Relaxed structures: amorphous Ge35Si35Te30

A learned potential made each cell by melting and quenching, and DFT then relaxed it at 0 K.

A cell of the glass, with its volume free (Ge35Si35Te30), relaxed in r2SCAN+rVV10:
100
Lattice="13.7628 0 0 0 13.7628 0 0 0 13.7628" pbc="T T T"
Te 4.452 6.673 0.025
Ge 0.581 0.168 0.25
Te 9.703 9.305 0.524
Te 5.903 10.564 0.604
Te 12.669 11.654 0.72
Si 7.939 7.518 0.82
Ge 6.177 0.334 0.914
Te 1.098 4.204 0.877
Si 11.151 5.604 0.863
Ge 11.909 7.889 1.01
Ge 8.073 3.569 1.22
Ge 1.733 9.721 1.253
Te 5.556 2.857 1.449
Si 8.502 0.007 1.618
Si 8.979 5.685 1.81
Si 4.554 12.416 1.877
Si 12.635 4.405 2.223
Si 11.471 2.357 2.393
Ge 6.504 8.703 2.38
Si 9.173 2.027 2.65
Si 0.777 0.4 2.729
Te 2.19 7.324 2.771
Si 11.424 12.344 2.877
Si 9.12 12.14 3.21
Si 12.258 8.657 3.284
Ge 3.089 10.822 3.301
Si 12.402 0.602 3.578
Ge 8.197 9.935 3.704
Ge 4.835 7.408 3.845
Si 1.158 12.131 3.845
Ge 5.552 4.887 3.916
Te 2.021 2.236 3.991
Si 9.331 6.254 4.053
Ge 12.836 10.849 4.071
Si 10.052 8.453 4.179
Si 0.109 7.263 4.261
Ge 13.232 4.956 4.488
Te 5.154 0.086 4.844
Ge 8.716 1.828 5.018
Ge 6.287 2.496 5.219
Si 10.959 5.172 5.315
Si 9.004 13.205 5.319
Te 3.4 5.062 5.553
Te 7.348 6.108 5.604
Ge 3.079 9.971 5.849
Si 6.924 10.024 5.782
Ge 12.554 0.494 6.023
Si 5.017 8.614 5.973
Ge 6.877 12.399 6.12
Te 1.434 13.394 6.116
Si 11.939 10.66 6.285
Si 10.243 3.206 6.353
Ge 0.767 3.648 6.358
Te 1.127 8.072 6.519
Ge 10.367 8.856 6.51
Si 10.867 12.687 6.684
Si 12.388 2.566 7.219
Te 11.162 6.542 7.487
Si 8.309 9.478 7.599
Ge 2.093 11.33 7.748
Si 4.503 4.991 7.823
Ge 13.703 10.194 7.77
Si 5.133 7.263 7.945
Te 6.074 2.843 7.982
Te 2.544 1.909 8.198
Ge 8.778 3.433 8.285
Te 6.319 12.763 8.636
Ge 7.265 7.737 8.902
Ge 10.176 12.872 8.947
Si 8.349 11.338 9.064
Ge 2.739 4.157 9.367
Ge 8.733 5.756 9.433
Te 0.399 5.46 9.527
Ge 9.611 1.435 9.637
Ge 12.046 2.091 9.58
Te 3.219 7.741 9.595
Te 0.061 0.117 10.044
Te 12.552 9.801 10.037
Te 2.937 11.824 10.264
Si 11.944 12.247 10.474
Si 6.568 8.768 10.959
Ge 4.243 9.622 11.058
Ge 12.914 3.759 11.198
Te 10.331 6.877 11.19
Te 6.954 4.804 11.413
Te 8.346 10.484 11.421
Si 8.529 1.33 11.797
Te 3.364 3.505 11.813
Te 6.176 0.393 11.974
Si 10.929 4.737 12.407
Ge 0.94 2.404 12.495
Ge 1.717 5.856 12.454
Ge 10.845 11.673 12.543
Si 6.689 7.069 12.634
Si 8.847 3.502 12.668
Te 0.045 8.169 13.066
Ge 9.775 13.734 13.321
Ge 3.702 9.213 13.489
Te 11.712 1.731 13.709
Te 2.869 12.431 13.676

A cell of the glass, with its volume free (Ge35Si35Te30), relaxed in r2SCAN+rVV10:
100
Lattice="13.9381 0 0 0 13.9381 0 0 0 13.9381" pbc="T T T"
Te 10.407 9.242 0.042
Te 13.236 3.534 0.119
Ge 8.158 4.922 0.098
Te 9.677 1.138 0.79
Ge 0.447 9.525 0.784
Ge 12.421 5.939 0.861
Si 12.319 10.657 0.901
Ge 1.961 3.788 0.951
Ge 7.197 0.51 1.365
Si 4.041 7.431 1.65
Ge 9.154 3.505 1.762
Te 3.328 12.958 1.772
Si 2.108 6.092 1.868
Te 7.736 6.795 1.885
Si 0.167 7.379 1.874
Te 7.542 11.853 1.878
Te 4.766 3.552 2.184
Si 1.866 10.805 2.285
Si 11.07 4.719 2.503
Si 3.726 9.452 2.927
Te 13.259 1.067 3.043
Si 1.558 2.438 2.952
Ge 5.5 5.955 2.95
Ge 5.265 11.385 3.024
Te 11.867 11.212 3.316
Ge 6.366 1.733 3.378
Si 2.662 0.534 3.73
Si 11.844 3.054 4.022
Ge 7.969 3.494 4.091
Si 0.372 11.377 4.065
Si 1.973 5.961 4.227
Te 10.222 6.268 4.321
Si 0.157 7.495 4.267
Si 4.689 0.676 4.805
Si 1.409 3.801 4.879
Si 0.784 13.629 4.861
Te 9.874 2.011 5.212
Si 3.216 9.113 5.192
Ge 5.349 12.381 5.297
Si 5.533 6.026 5.367
Si 12.499 6.283 5.437
Si 0.908 9.486 5.384
Te 7.168 7.983 5.459
Si 13.167 4.086 5.605
Si 3.393 6.863 5.797
Ge 6.461 3.901 6.265
Te 11.094 9.429 6.536
Te 7.511 13.023 6.613
Ge 4.63 2.133 6.674
Si 2.321 2.688 6.698
Ge 4.34 10.644 6.657
Te 11.476 13.16 6.762
Si 1.089 0.661 7.037
Si 5.966 9.003 7.417
Si 12.183 7.331 7.475
Ge 12.376 3.295 7.69
Ge 0.684 9.913 7.758
Si 12.879 0.98 7.907
Ge 12.462 11.062 8.003
Ge 2.522 6.599 8.064
Ge 9.989 3.764 8.283
Ge 2.708 11.101 8.43
Te 10.089 6.44 8.476
Ge 2.294 4.148 8.606
Si 4.44 0.858 8.735
Te 7.045 4.762 8.79
Ge 0.257 7.686 8.794
Ge 2.358 13.497 8.785
Ge 4.539 7.762 8.915
Te 7.897 9.799 8.943
Si 6.323 13.326 8.917
Te 13.842 4.279 9.661
Te 8.31 0.585 10.001
Ge 4.091 9.886 10.041
Si 6.117 11.243 10.112
Te 3.936 2.846 10.319
Si 5.815 6.372 10.329
Te 12.561 0.737 10.368
Te 11.705 10.753 10.481
Ge 7.595 3.002 10.816
Si 0.889 13.61 10.787
Ge 7.793 7.635 10.892
Te 10.206 3.634 11.171
Ge 13.689 7.786 11.292
Si 13.775 11.689 11.664
Ge 9.444 6.026 12.096
Ge 4.553 5.515 12.17
Te 1.711 6.345 12.23
Ge 1.547 3.344 12.349
Si 3.382 9.495 12.268
Ge 0.986 9.675 12.351
Ge 6.936 11.641 12.378
Ge 11.577 7.178 12.787
Te 1.818 0.621 12.901
Ge 6.309 3.789 12.864
Te 4.299 11.784 12.887
Te 6.977 8.965 13.097
Te 5.598 1.246 13.287
Si 4.676 7.756 13.314
Te 12.648 12.83 13.649

A cell of the glass, with its volume free (Ge35Si35Te30), relaxed in r2SCAN+rVV10:
100
Lattice="13.9035 0 0 0 13.9035 0 0 0 13.9035" pbc="T T T"
Ge 10.197 5.655 0.208
Te 1.992 6.894 0.2
Te 13.623 2.322 0.287
Te 4.722 4.86 0.362
Ge 13.688 10.097 0.573
Si 13.753 13.775 0.915
Ge 11.451 10.678 1.402
Si 6.894 2.459 1.527
Te 12.414 6.094 1.507
Si 8.286 6.318 1.519
Si 4.775 11.314 1.617
Ge 9.754 13.805 1.679
Ge 9.264 2.255 1.763
Ge 3.965 13.53 2.038
Si 6.568 4.727 2.087
Ge 7.11 10.756 2.073
Si 11.923 12.952 2.177
Ge 1.16 10.949 2.451
Si 1.582 13.305 2.455
Te 2.096 3.024 3.01
Te 3.393 9.748 3.044
Ge 5.583 1.121 3.131
Si 8.469 12.399 3.221
Si 8.932 7.694 3.321
Si 10.673 9.348 3.318
Te 6.86 8.976 4.029
Si 9.881 2.789 4.127
Ge 0.943 0.929 4.165
Si 5.578 4.826 4.222
Te 12.815 8.358 4.273
Ge 4.304 2.793 4.367
Te 3.635 6.376 4.407
Si 13.846 10.653 4.444
Ge 12.196 12.424 4.519
Si 7.09 13.804 4.522
Te 12.377 2.313 4.598
Si 10.07 11.252 4.578
Te 9.566 5.649 4.88
Ge 8.593 1.349 5.71
Ge 7.207 5.097 6.04
Ge 1.703 10.6 6.07
Te 0.212 5.245 6.213
Ge 12.221 0.282 6.288
Te 5.801 12.328 6.301
Ge 1.977 0.502 6.383
Si 3.392 2.367 6.53
Si 3.148 12.39 6.679
Ge 4.092 6.957 6.87
Te 9.514 11.228 7.058
Te 6.643 7.354 7.248
Ge 7.485 2.924 7.311
Ge 10 13.843 7.261
Ge 2.393 8.657 7.355
Si 1.892 3.874 7.505
Si 0.085 0.717 7.912
Te 13.624 10.968 7.904
Ge 5.255 2.21 8.035
Ge 0.509 7.156 7.99
Te 11.992 8.086 8.129
Ge 11.134 3.456 8.25
Si 3.376 5.332 8.503
Ge 5.605 13.714 8.671
Ge 10.969 5.858 8.967
Ge 3.705 12.147 9.011
Si 0.608 2.687 9.108
Ge 9.007 2.827 9.334
Ge 3.253 9.707 9.425
Si 0.07 12.882 9.479
Si 9.592 0.503 9.6
Te 5.207 4.214 9.786
Ge 7.629 13.087 9.94
Te 8.76 6.673 10.028
Te 7.187 10.492 10.014
Te 1.731 6.213 10.173
Si 12.526 3.365 10.26
Si 2.151 13.181 10.453
Te 2.469 1.779 10.605
Te 4.858 8.096 10.78
Te 1.207 9.719 11.085
Te 12.582 5.768 11.226
Te 11.212 10.255 11.182
Si 12.58 12.441 11.347
Si 10.904 0.144 11.61
Te 8.116 3.507 11.883
Ge 10.405 7.174 12.122
Ge 11.797 2.248 12.309
Si 6.31 10.958 12.349
Te 7.037 13.498 12.541
Si 2.434 12.429 12.636
Ge 3.097 8.754 12.706
Ge 5.746 2.554 13.185
Si 0.136 12.134 13.193
Si 4.123 10.87 13.292
Si 9.516 13.084 13.278
Si 9.996 10.794 13.366
Ge 13.442 7.781 13.466
Te 3.46 0.694 13.638
Si 10.037 3.34 13.579
Te 6.981 7.585 13.609
Si 7.845 9.938 13.827

A cell of the glass, with its volume free (Ge35Si35Te30), relaxed in r2SCAN+rVV10:
100
Lattice="13.8549 0 0 0 13.8549 0 0 0 13.8549" pbc="T T T"
Te 11.202 7.879 0.14
Te 6.966 6.814 0.374
Ge 4.246 3.559 0.666
Ge 0.393 5.46 0.816
Te 13.507 11.344 0.772
Ge 3.395 8.984 0.931
Ge 8.189 10.825 0.924
Si 4.88 12.461 0.863
Si 0.988 9.169 0.991
Te 1.824 0.609 1.391
Te 11.062 0.573 1.393
Si 5.999 0.535 1.606
Ge 5.33 5.319 1.87
Te 8.865 3.999 2.041
Ge 7.569 8.729 2.147
Si 3.98 1.698 2.216
Ge 3.968 10.873 2.434
Ge 3.666 6.996 2.545
Te 13.192 2.95 3.03
Ge 1.391 6.157 2.995
Si 9.756 1.832 3.077
Si 8.496 11.919 3.073
Ge 7.86 0.366 3.197
Te 0.231 8.478 3.314
Te 10.915 11.226 3.415
Si 6.797 4.357 3.53
Ge 5.677 9.601 3.614
Si 8.716 7.767 4.086
Te 10.967 6.636 4.177
Te 2.416 11.635 4.489
Si 3.997 1.751 4.592
Ge 0.717 4.459 4.617
Si 4.841 7.546 4.566
Ge 11.419 2.351 4.842
Ge 6.973 6.345 4.855
Ge 7.17 10.979 4.887
Te 13.159 0.043 5.245
Si 6.019 2.841 5.198
Ge 7.222 0.79 5.5
Ge 2.539 3.311 5.726
Si 3.792 13.426 5.674
Si 11.088 4.64 5.814
Si 10.628 10.637 5.832
Ge 8.686 9.316 5.938
Ge 6.042 12.67 6.288
Te 3.097 7.246 6.426
Te 13.346 5.447 6.699
Te 12.811 9.82 6.767
Te 9.497 0.971 6.925
Ge 5.725 4.126 7.241
Si 7.404 5.833 7.167
Si 13.08 12.331 7.222
Si 3.447 4.869 7.362
Ge 10.608 12.357 7.524
Te 1.096 2.105 7.595
Si 2.703 0.105 7.746
Ge 9.6 4.991 7.67
Te 5.441 9.412 7.795
Ge 7.706 8.118 7.98
Si 6.549 11.638 8.401
Te 10.833 7.065 8.645
Si 1.163 12.421 8.648
Te 2.261 10.162 8.86
Ge 6.027 2.468 9.038
Si 8.307 1.602 9.141
Si 8.84 11.739 9.072
Ge 2.791 3.456 9.303
Ge 4.24 0.811 9.495
Si 9.621 3.476 9.559
Te 12.157 3.345 9.899
Si 5.294 12.634 10.131
Te 4.851 6.134 10.242
Si 8.527 13.536 10.474
Te 12.006 9.92 10.589
Te 7.816 8.398 10.752
Si 9.501 10.327 10.828
Si 3.774 11.014 10.789
Si 6.038 4.041 10.899
Te 0.485 13.228 10.912
Te 0.351 6.861 11.018
Ge 11.672 5.865 11.198
Ge 1.541 2.928 11.505
Te 8.499 4.609 11.519
Ge 3.429 1.306 11.824
Ge 5.455 9.602 11.871
Si 6.75 13.164 11.924
Te 10.551 13.6 11.984
Ge 13.042 2.128 12.304
Ge 1.94 11.396 12.377
Si 5.31 2.622 12.621
Ge 4.6 7.513 12.907
Si 9.798 11.289 13.008
Te 2.419 4.877 13.104
Si 11.809 10.165 13.148
Si 6.363 11.309 13.325
Si 6.984 1.181 13.385
Ge 9.451 1.951 13.411
Si 3.12 13.289 13.375
Ge 13.754 7.529 13.495
Te 12.113 4.228 13.764

A cell of the glass, with its volume free (Ge35Si35Te30), relaxed in r2SCAN+rVV10:
100
Lattice="13.9359 0 0 0 13.9359 0 0 0 13.9359" pbc="T T T"
Si 10.354 11.864 0.335
Ge 0.644 4.148 0.745
Si 8.531 6.576 0.678
Ge 11.097 9.64 0.877
Ge 9.153 1.524 0.966
Ge 2.01 6.29 1.038
Si 5.154 9.393 1.133
Te 0.105 12.459 1.071
Ge 12.135 4.592 1.221
Ge 7.444 10.097 1.278
Ge 13.407 8.843 1.384
Si 3.291 10.808 1.581
Te 6.781 5.269 1.986
Ge 9.216 8.443 1.968
Ge 1.205 2.04 2.07
Si 5.76 13.411 2.102
Te 6.802 1.775 2.492
Te 9.79 13.182 2.452
Te 10.955 2.726 2.638
Ge 1.476 9.562 2.744
Si 7.53 11.954 2.682
Te 12.496 6.745 2.785
Te 3.59 3.022 3.063
Ge 2.694 7.45 3.11
Si 4.016 12.257 3.29
Ge 4.879 8.578 3.355
Ge 6.557 6.972 3.974
Te 12.3 11.045 4.172
Ge 8.863 7.691 4.319
Te 0.017 2.956 4.35
Te 2.077 13.33 4.504
Si 4.988 10.63 4.717
Ge 0.951 10.907 4.749
Ge 7.291 11.235 4.923
Si 2.286 3.751 5.053
Ge 2.639 6.137 5.13
Te 10.166 5.623 5.185
Te 7.682 13.731 5.812
Te 6.83 3.22 5.862
Ge 8.758 9.489 5.921
Te 5.216 6.065 6.132
Te 13.037 7.373 6.209
Ge 10.797 10.773 6.276
Te 11.787 0.352 6.583
Ge 1.607 7.532 6.817
Ge 1.922 9.935 6.829
Si 4.273 10.35 6.938
Si 9.73 12.85 6.941
Ge 8.482 4.754 7.066
Te 3.294 2.994 7.285
Te 13.255 3.824 7.521
Si 5.308 8.334 7.606
Ge 7.69 8.632 8.002
Te 9.596 2.784 8.329
Ge 12.101 10.21 8.257
Si 0.527 10.855 8.532
Si 12.375 7.794 8.605
Te 4.832 12.274 8.56
Ge 1.575 4.334 8.727
Te 1.078 13.303 8.818
Ge 8.607 6.485 8.884
Si 12.559 13.87 8.937
Si 2.082 6.734 8.999
Ge 9.03 12.233 9.206
Si 11.549 4 9.383
Si 4.27 7.457 9.561
Si 10.889 6.313 9.677
Si 7.824 10.197 9.809
Ge 11.358 11.971 9.844
Te 5.287 5.092 9.996
Si 0.245 7.665 10.068
Ge 12.674 1.983 10.308
Te 5.796 1.777 10.471
Si 5.734 10.967 10.567
Si 0.47 9.918 10.65
Te 1.329 2.734 10.811
Si 7.553 5.789 10.921
Te 8.133 0.197 10.952
Ge 4.288 9.142 11.37
Si 12.41 10.83 11.628
Si 8.73 9.399 11.819
Te 8.954 3.873 11.914
Si 13.771 6.548 12.041
Ge 11.413 6.87 11.978
Si 6.68 12.434 12.223
Ge 13.606 4.189 12.414
Si 10.957 9.13 12.431
Ge 2.059 9.709 12.374
Te 3.119 13.598 12.459
Ge 7.471 7.475 12.64
Te 11.937 1.158 12.704
Te 3.818 5.772 13.159
Si 5.184 7.924 13.217
Si 12.303 12.597 13.179
Si 8.321 11.154 13.275
Te 5.958 2.191 13.38
Ge 10.33 5.383 13.61
Si 0.888 7.93 13.606
Si 2.15 11.68 13.723
Si 5.337 13.695 13.689

A cell of the glass, with its volume free (Ge35Si35Te30), relaxed in r2SCAN+rVV10:
100
Lattice="13.9591 0 0 0 13.9591 0 0 0 13.9591" pbc="T T T"
Si 7.727 5.232 0.074
Te 0.691 8.215 0.105
Ge 4.506 7.517 0.183
Si 13.137 6.146 0.443
Ge 10.991 7.148 0.668
Ge 8.552 13.803 0.783
Ge 6.074 13.957 0.809
Ge 5.598 5.534 1.167
Te 5.661 11.403 1.242
Si 9.714 5.151 1.291
Te 9.658 11.413 1.267
Te 1.879 12.24 1.304
Si 4.238 3.587 1.447
Si 10.705 2.988 1.487
Ge 0.676 2.068 2.088
Si 5.403 1.693 2.417
Si 9.355 1.336 2.467
Te 4.051 8.634 2.579
Ge 13.465 5.423 2.82
Ge 11.126 8.62 2.788
Ge 12.536 3.14 3.043
Te 2.278 4.031 3.022
Si 1.634 0.075 3.083
Ge 1.428 7.182 3.057
Te 7.903 8.035 3.136
Si 5.717 6.77 3.173
Te 13.736 9.485 3.319
Si 9.065 5.784 3.438
Te 11.108 13.713 3.422
Ge 7.443 1.996 3.792
Te 3.871 0.646 4.155
Te 11.334 6.432 4.443
Ge 7.768 4.266 4.832
Te 5.333 5.194 5.09
Te 10.049 10.439 5.149
Te 0.992 12.667 5.17
Te 6.503 12.062 5.406
Si 12.074 2.777 5.519
Si 7.175 0.539 5.696
Si 11.255 0.587 5.772
Te 1.767 7.188 5.801
Ge 13.852 8.933 5.973
Te 0.576 2.564 6.243
Si 12.988 13.348 6.743
Ge 9.194 0.103 6.929
Te 6.353 8.323 6.99
Ge 11.543 9.381 6.984
Ge 8.641 11.648 6.955
Te 5.508 1.807 7.136
Ge 8.624 4.49 7.173
Si 10.992 3.831 7.4
Ge 1.208 4.831 7.725
Te 0.964 10.444 7.847
Si 12.566 11.38 7.916
Ge 0.616 0.642 8.149
Te 12.554 5.759 8.102
Ge 8.146 6.758 8.211
Si 7.307 2.911 8.516
Te 4.14 5.09 8.584
Ge 9.999 8.39 8.708
Ge 8.826 1.167 9.075
Si 6.368 9.746 9.113
Si 8.619 10.35 9.066
Te 5.207 12.006 9.073
Ge 10.908 2.421 9.416
Si 2.169 4.21 9.942
Ge 13.164 1.632 10.064
Te 2.758 1.75 10.1
Ge 5.955 4.022 10.189
Ge 11.924 11.696 10.191
Ge 6.902 6.321 10.374
Te 2.898 8.514 10.513
Si 5.406 8.222 10.619
Ge 12.14 5.884 10.746
Si 11.144 8.064 10.832
Ge 9.596 11.656 10.858
Si 8.362 13.704 10.942
Te 10.03 4.371 10.978
Te 13.056 9.633 11.289
Te 1.592 12.31 11.302
Ge 13.162 13.441 11.307
Ge 6.176 12.619 11.439
Ge 4.68 2.423 11.755
Si 2.074 5.084 12.142
Ge 13.379 2.703 12.278
Si 13.708 5.032 12.414
Si 7.856 7.003 12.493
Si 4.802 0.183 12.725
Ge 9.292 1.055 12.734
Si 2.613 7.275 12.7
Si 9.83 8.211 12.751
Si 6.133 8.583 12.793
Si 9.113 10.49 12.937
Si 6.768 10.806 13.013
Si 2.477 13.678 13.239
Te 7.327 2.819 13.343
Si 3.156 3.377 13.354
Si 11.442 1.869 13.454
Ge 1.334 1.835 13.62
Te 12.385 13.49 13.815
